Relaxed point defects in Pb2Ti3O8 (C2/m)

Each is one defect in a periodic cell, named by the atoms that it adds and removes. Nearby atoms may have rearranged, and its site needn't be the most stable one. Unless it was free, the lattice is the bulk crystal's, which may come from another functional.

One interstitial Fe atom (FeO40Pb10Ti15, charge +3, atomic moments summing to 4.8 μB), loosely relaxed in r2SCAN+rVV10:
66
Lattice="-7.8605 -2.9997 4.7954 2.5994 -2.9997 9.6758 -6.1068 8.9991 -0.0283" pbc="T T T"
O -1.361 1.302 0.502
O -5.741 2.988 1.922
O -5.703 6.011 2.035
Ti -0.892 1.507 2.422
Ti -7.011 4.53 2.448
Ti -6.955 7.45 2.447
O -2.162 2.987 2.536
O -8.212 6.004 2.628
O -2.136 -0.026 2.909
Pb -4.071 2.971 3.965
Pb -10.09 6.026 3.98
O -6.549 -1.69 4.281
O -0.413 -1.348 4.305
O -6.543 1.632 4.302
O -6.487 4.374 4.285
Ti -1.759 0 4.837
Ti -7.761 3 4.84
O -9.151 1.666 5.316
O -9.128 4.385 5.34
O -3.021 -1.38 5.367
O -3.105 1.346 5.368
O -3.134 4.627 5.361
Pb -5.58 -0.045 5.627
Pb -11.153 3.032 5.652
Pb -5.553 6.029 5.684
O -7.513 -2.979 6.724
O -7.467 3.003 6.743
O -1.38 0.025 6.765
O -7.495 -0.023 7.027
O -7.459 6.012 7.109
Ti -8.755 1.361 7.209
Ti -2.67 1.547 7.198
Ti -2.615 4.469 7.199
Ti -8.726 4.639 7.232
Ti -2.624 -1.509 7.25
O -3.883 -2.978 7.442
O -3.922 2.986 7.611
O -3.865 -0.023 7.745
O -10.016 2.996 7.696
O -3.882 6.012 7.724
Pb -5.801 -2.952 8.838
Pb 0.329 -0.012 8.849
Pb -6.331 2.966 8.786
O -8.358 -1.62 9.102
O -8.356 1.615 9.1
O -8.332 4.335 9.125
O -2.156 -1.302 9.171
O -2.275 1.495 9.187
Ti -9.722 3 9.599
Ti -3.484 -0.05 9.689
Fe -3.51 2.999 9.662
O -10.938 4.37 10.138
O -4.751 4.502 10.133
O -4.829 -1.31 10.188
O -4.733 1.489 10.151
Pb -1.246 -2.986 10.502
Pb -7.397 -0.024 10.459
O -9.273 2.958 11.535
O -9.274 -0.005 11.812
O -3.134 -2.993 11.894
Ti -4.388 -4.436 12.067
Ti -4.39 -1.563 12.078
O -5.644 -3.005 12.249
O -5.613 0.042 12.58
O -10.152 1.51 13.966
Ti -5.293 -5.951 14.457

One interstitial Fe atom (FeO40Pb10Ti15, charge +4, atomic moments summing to 3.9 μB), relaxed in HSE06:
66
Lattice="-7.8605 -2.9997 4.7954 2.5994 -2.9997 9.6758 -6.1068 8.9991 -0.0283" pbc="T T T"
O -1.35 1.248 0.476
O -5.746 3.007 1.904
O -5.668 6.009 2.071
Ti -0.896 1.488 2.404
O -2.151 2.966 2.494
Ti -6.954 4.531 2.51
Ti -6.885 7.433 2.494
O -8.144 6.003 2.664
O -2.107 -0.054 2.895
Pb -4.061 2.971 3.916
Pb -10.014 6.022 3.97
O -6.541 -1.735 4.257
O -0.382 -1.333 4.311
O -6.547 1.629 4.277
O -6.458 4.363 4.293
Ti -1.753 0.001 4.821
Ti -7.765 2.98 4.841
O -3.123 1.334 5.331
O -9.147 1.672 5.3
O -9.1 4.391 5.343
O -3.155 4.637 5.322
O -2.99 -1.382 5.364
Pb -5.611 -0.063 5.601
Pb -11.143 3.045 5.667
Pb -5.551 6.031 5.698
O -7.518 -3.002 6.698
O -1.398 0.054 6.747
O -7.47 2.991 6.725
O -7.511 -0.037 6.993
Ti -2.727 1.567 7.12
Ti -2.658 4.469 7.105
O -7.461 6.032 7.12
Ti -2.608 -1.487 7.238
Ti -8.756 1.332 7.19
Ti -8.716 4.667 7.221
O -3.854 -2.963 7.445
O -3.943 2.989 7.544
O -3.847 0.002 7.74
O -10.003 3.007 7.686
O -3.866 5.992 7.711
Pb -6.329 2.951 8.741
Pb -5.755 -2.936 8.838
Pb 0.377 -0.021 8.849
O -8.376 -1.617 9.074
O -8.373 1.607 9.067
O -8.324 4.326 9.11
O -2.155 -1.249 9.167
O -2.346 1.615 9.198
Ti -9.706 3.019 9.569
Fe -3.506 2.999 9.645
Ti -3.495 -0.044 9.679
O -4.651 1.596 10.12
O -10.923 4.372 10.134
O -4.666 4.384 10.092
O -4.824 -1.265 10.182
Pb -7.458 -0.024 10.44
Pb -1.282 -2.978 10.47
O -9.288 2.935 11.507
O -9.328 -0.004 11.745
O -3.146 -2.992 11.869
Ti -4.376 -4.442 12.039
Ti -4.39 -1.556 12.076
O -5.619 -3.007 12.246
O -5.584 0.064 12.58
O -10.222 1.403 13.965
Ti -5.271 -5.956 14.435

One interstitial Fe atom (FeO40Pb10Ti15, charge +3, atomic moments summing to 4.8 μB), loosely relaxed in HSE06:
66
Lattice="-7.8605 -2.9997 4.7954 2.5994 -2.9997 9.6758 -6.1068 8.9991 -0.0283" pbc="T T T"
O -1.355 1.302 0.509
O -5.747 2.982 1.923
O -5.729 6.011 2.028
Ti -0.891 1.504 2.42
Ti -7.013 4.527 2.443
Ti -6.957 7.449 2.45
O -2.155 2.987 2.549
O -8.198 6.001 2.643
O -2.131 -0.024 2.913
Pb -4.044 2.974 3.978
Pb -10.057 6.029 3.992
O -6.561 -1.688 4.275
O -0.419 -1.344 4.299
O -6.561 1.631 4.299
O -6.499 4.369 4.282
Ti -1.759 0 4.837
Ti -7.756 2.999 4.83
O -9.158 1.673 5.326
O -3.012 -1.376 5.375
O -3.1 1.342 5.375
O -9.133 4.378 5.351
O -3.123 4.631 5.364
Pb -5.615 -0.044 5.615
Pb -11.16 3.027 5.657
Pb -5.578 6.026 5.67
O -7.526 -2.973 6.724
O -7.473 3.003 6.735
O -1.385 0.023 6.76
O -7.508 -0.022 7.019
O -7.469 6.012 7.096
Ti -8.761 1.347 7.207
Ti -2.668 1.547 7.196
Ti -8.721 4.651 7.233
Ti -2.627 -1.504 7.252
O -3.869 -2.978 7.449
O -3.895 2.987 7.619
O -3.852 -0.028 7.745
O -10.011 2.996 7.705
O -3.876 6.018 7.723
Pb -6.324 2.966 8.781
Pb -5.764 -2.953 8.851
Pb 0.358 -0.013 8.861
O -8.368 -1.624 9.094
O -8.352 1.622 9.089
O -8.325 4.327 9.114
O -2.162 -1.303 9.163
O -2.287 1.483 9.175
Ti -9.727 3 9.61
Ti 2.562 -2.953 9.659
Ti -3.478 -0.048 9.691
Fe -3.51 2.999 9.662
O -10.92 4.371 10.14
O -4.738 4.514 10.145
O -4.816 -1.312 10.193
O -4.718 1.475 10.163
Pb -7.429 -0.027 10.445
Pb -1.275 -2.983 10.491
O -9.277 2.957 11.53
O -9.288 -0.002 11.797
O -3.147 -2.994 11.897
Ti -10.473 1.474 11.999
Ti -4.39 -4.436 12.073
Ti -4.388 -1.562 12.071
O -5.631 -3.005 12.247
O -5.609 0.042 12.585
O -10.165 1.524 13.954

One interstitial Fe atom (FeO40Pb10Ti15, charge +2, atomic moments summing to 3.9 μB), loosely relaxed in HSE06:
66
Lattice="-7.8605 -2.9997 4.7954 2.5994 -2.9997 9.6758 -6.1068 8.9991 -0.0283" pbc="T T T"
O -1.33 1.34 0.509
O -5.739 2.969 1.906
O -5.73 5.999 2.13
Ti -6.997 4.539 2.412
Ti -6.966 7.447 2.421
O -2.136 2.997 2.567
O -8.213 5.999 2.604
O -2.125 -0.009 2.902
Pb -4.014 2.983 3.998
Pb -10.08 6.019 3.974
O -6.554 -1.66 4.26
O -0.432 -1.344 4.298
O -6.575 1.627 4.288
O -6.534 4.358 4.286
Ti -1.753 0.001 4.821
Ti -7.795 3.001 4.8
O -3.027 -1.373 5.349
O -3.077 1.342 5.346
O -9.187 1.666 5.32
O -9.168 4.357 5.332
O -3.076 4.643 5.33
Pb -5.612 -0.028 5.604
Pb -5.594 6.021 5.621
Pb -11.261 3.014 5.661
O -7.506 -2.966 6.714
O -1.381 0.007 6.741
O -7.473 3 6.719
O -7.501 -0.006 7.016
O -7.474 6.001 7.045
Ti -8.734 -1.484 7.213
Ti -2.632 -1.517 7.223
Ti -8.752 1.381 7.196
Ti -2.644 1.553 7.194
Ti -2.619 4.461 7.203
Ti -8.72 4.623 7.213
O -3.868 -2.994 7.422
O -3.882 2.998 7.489
O -3.859 -0.038 7.724
O -9.999 3 7.691
O -3.87 6.028 7.71
Pb -5.755 -2.975 8.833
Pb 0.359 -0.011 8.844
Pb -6.211 2.99 8.751
O -8.342 -1.626 9.089
O -2.175 -1.343 9.134
O -2.26 1.417 9.128
O -8.305 1.642 9.078
O -8.285 4.333 9.088
Ti -9.677 3.001 9.609
Fe -3.504 2.999 9.647
Ti -3.482 -0.063 9.663
O -10.893 4.377 10.123
O -4.809 -1.341 10.178
O -4.739 1.414 10.17
O -4.751 4.581 10.162
Pb -7.395 -0.021 10.435
Pb -1.263 -2.993 10.473
O -9.256 2.979 11.513
O -9.26 -0.001 11.806
O -3.133 -2.993 11.889
Ti -4.387 -4.436 12.049
Ti -4.378 -1.562 12.065
O -5.632 -3.005 12.227
O -5.617 0.019 12.572
O -10.132 1.584 13.916
Ti -5.28 -5.938 14.452

One interstitial Fe atom (FeO40Pb10Ti15, charge +1, atomic moments summing to 3 μB), loosely relaxed in HSE06:
66
Lattice="-7.8605 -2.9997 4.7954 2.5994 -2.9997 9.6758 -6.1068 8.9991 -0.0283" pbc="T T T"
O -1.33 1.338 0.518
O -5.754 2.981 1.929
O -5.734 5.982 2.143
Ti -0.89 1.51 2.428
Ti -6.999 4.551 2.399
Ti -6.981 7.454 2.449
O -2.156 2.997 2.585
O -8.228 6.006 2.594
O -2.122 -0.018 2.886
Pb -4.036 3.005 4.004
Pb -10.085 6.006 3.987
O -6.54 -1.649 4.284
O -0.442 -1.361 4.29
O -6.577 1.631 4.31
O -6.563 4.371 4.299
Ti -7.867 -2.949 4.786
Ti -1.798 0.031 4.847
Ti -7.791 3.003 4.806
O -3.154 1.306 5.287
O -9.201 1.662 5.34
O -9.177 4.347 5.348
O -3.059 4.646 5.345
O -3.057 -1.389 5.363
Pb -5.603 -0.018 5.625
Pb -5.623 6.029 5.627
Pb -11.254 3.017 5.691
O -7.511 -2.954 6.733
O -1.364 -0.084 6.722
O -7.48 2.975 6.732
O -7.507 -0.007 7.037
O -7.474 5.977 7.058
Ti -2.631 -1.506 7.239
Ti -8.757 1.373 7.217
Ti -2.626 1.536 7.183
Ti -2.641 4.424 7.242
Ti -8.733 4.62 7.231
O -3.878 -3.02 7.453
O -3.922 3.094 7.509
O -9.998 2.997 7.713
O -3.87 6.058 7.736
O -3.877 -0.089 7.758
Pb -6.228 2.985 8.755
Pb -5.752 -2.962 8.858
Pb 0.369 -0.017 8.867
O -8.374 -1.619 9.107
O -8.307 1.644 9.097
O -8.278 4.332 9.1
O -2.169 -1.338 9.161
O -2.276 1.433 9.221
Ti -9.687 3.001 9.65
Fe -3.505 2.993 9.636
Ti -3.472 -0.042 9.674
O -10.902 4.388 10.134
O -4.723 4.561 10.149
O -4.805 -1.352 10.203
O -4.788 1.397 10.188
Pb -7.402 -0.014 10.446
Pb -1.275 -2.996 10.491
O -9.249 3.035 11.528
O -9.232 0.044 11.85
O -3.131 -2.982 11.907
Ti -4.372 -4.445 12.073
Ti -4.393 -1.559 12.072
O -5.634 -3.004 12.249
O -5.629 0.007 12.586
O -10.088 1.616 13.942

One interstitial Fe atom (FeO40Pb10Ti15, atomic moments summing to 2.1 μB), loosely relaxed in HSE06:
66
Lattice="-7.8605 -2.9997 4.7954 2.5994 -2.9997 9.6758 -6.1068 8.9991 -0.0283" pbc="T T T"
O -1.311 1.348 0.462
Fe -3.829 3.088 1.335
O -5.751 2.973 1.857
O -5.744 5.989 2.201
Ti -0.927 1.543 2.389
Ti -7.014 4.588 2.399
Ti -6.959 7.481 2.371
O -2.312 3.096 2.484
O -8.234 5.985 2.574
O -2.165 -0.102 2.942
Pb -10.068 6.049 4.013
O -6.59 -1.63 4.246
O -0.407 -1.346 4.301
O -6.603 1.612 4.253
Pb -4.082 2.972 4.28
O -6.561 4.354 4.255
Ti -1.735 -0.017 4.812
Ti -7.907 3.007 4.768
O -9.197 1.678 5.255
O -9.136 4.405 5.306
O -2.984 -1.386 5.401
O -2.999 1.341 5.414
O -3.049 4.642 5.356
Pb -5.66 -0.021 5.583
Pb -11.721 3.061 5.589
Pb -5.625 6.008 5.588
O -7.482 -3.063 6.673
O -7.515 3.001 6.685
O -1.357 -0.007 6.786
O -7.469 0.084 6.972
O -7.439 6.008 7.087
Ti -8.727 1.417 7.157
Ti -8.732 4.543 7.217
Ti -2.564 -1.572 7.269
Ti -2.555 1.549 7.275
Ti -2.621 4.457 7.255
O -3.841 -2.987 7.448
O -3.846 2.989 7.414
O -3.89 0.002 7.716
O -10.002 3.09 7.683
O -3.864 5.985 7.692
Pb 0.442 -0.006 8.722
Pb -5.747 -3.025 8.817
Pb -5.733 3.009 8.814
O -8.391 1.601 9.046
O -8.361 -1.618 9.082
O -8.287 4.318 9.088
O -2.207 -1.319 9.191
O -2.189 1.317 9.202
Ti -3.669 -0.009 9.569
Ti -9.632 3 9.574
Ti 2.57 -2.992 9.662
O -4.857 -1.365 10.143
O -10.906 4.354 10.118
O -4.837 1.373 10.157
O -4.82 4.627 10.155
Pb -1.232 -3.026 10.442
Pb -7.405 0.004 10.382
O -9.231 3.007 11.522
O -3.107 -3.003 11.866
O -9.206 -0.012 11.89
Ti -4.325 -4.475 12.035
Ti -4.373 -1.574 12.059
O -5.591 -3.012 12.156
O -5.62 -0.003 12.525
O -10.074 1.656 13.893
